Relaxed crystal structures

CaNi2P4 (Fddd), relaxed in r2SCAN:
{"group": "Fddd", "origin": 2, "cell": {"a": 5.13, "b": 9.254, "c": 19.026}, "sites": [["Ca", "8a", 0.125, 0.125, 0.125], ["Ni", "16g", 0.125, 0.125, 0.5043], ["P", "32h", 0.064, 0.3172, 0.5693]]}

MgNi2P4 (Fddd), relaxed in r2SCAN:
{"group": "Fddd", "origin": 2, "cell": {"a": 4.52, "b": 10.081, "c": 19.112}, "sites": [["Mg", "8a", 0.125, 0.125, 0.125], ["Ni", "16g", 0.125, 0.125, 0.5061], ["P", "32h", 0.0461, 0.2989, 0.5705]]}

BaNi2As4 (Fddd), relaxed in r2SCAN:
{"group": "Fddd", "origin": 2, "cell": {"a": 5.662, "b": 10.248, "c": 20.152}, "sites": [["Ba", "8a", 0.125, 0.125, 0.125], ["Ni", "16g", 0.125, 0.125, 0.5043], ["As", "32h", 0.0705, 0.3143, 0.564]]}

SrNi2As4 (Fddd), relaxed in r2SCAN:
{"group": "Fddd", "origin": 2, "cell": {"a": 5.593, "b": 9.955, "c": 20.354}, "sites": [["Sr", "8a", 0.125, 0.125, 0.125], ["Ni", "16g", 0.125, 0.125, 0.503], ["As", "32h", 0.0695, 0.3136, 0.5656]]}

BaNi2Sb4 (Fddd), relaxed in r2SCAN:
{"group": "Fddd", "origin": 2, "cell": {"a": 6.21, "b": 11.027, "c": 22.448}, "sites": [["Ba", "8a", 0.125, 0.125, 0.125], ["Ni", "16g", 0.125, 0.125, 0.5029], ["Sb", "32h", 0.0772, 0.3109, 0.5617]]}
